Relaxed surfaces of As3TlCd4 (R-3m)

Miller indices refer to the conventional cell with roughly a = 4.5 Å, c = 35.0 Å. A slab's termination, or an adsorbate's site, needn't be the most stable one. Unless it was free, the lattice is the bulk crystal's, which may come from another functional.

A (0001) slab (6 As, 8 Cd and 2 Tl atoms), relaxed in r2SCAN:
16
Lattice="4.4952 0 0 0 7.7859 0 0 0 26.3531" pbc="T T F"
Tl 0 0.156 7.525
As 2.248 6.529 9.316
As 0 2.543 9.383
Cd 0 5.125 9.591
Cd 2.248 1.347 10.091
Cd 2.248 6.445 11.985
Cd 0 2.634 12.057
As 2.248 1.298 13.177
As 0 5.191 13.177
Cd 0 7.748 14.297
Cd 2.248 3.936 14.368
Cd 2.248 1.249 16.262
Cd 0 5.256 16.762
As 0 0.052 16.97
As 2.248 3.852 17.037
Tl 0 2.439 18.828

A (0001) slab (3 As, 4 Cd and 1 Tl atoms), relaxed in r2SCAN with the first 2 atoms held:
8
Lattice="4.4952 0 0 -2.2476 3.893 0 0 0 24.2043" pbc="T T F"
As 0 2.595 11.028
Cd 2.248 1.298 12.181
Cd 0 2.595 7.127
As 0 0 7.158
Cd 0 0 9.731
Cd 0 2.595 13.929
As 2.248 1.298 14.923
Tl 0 0 16.618
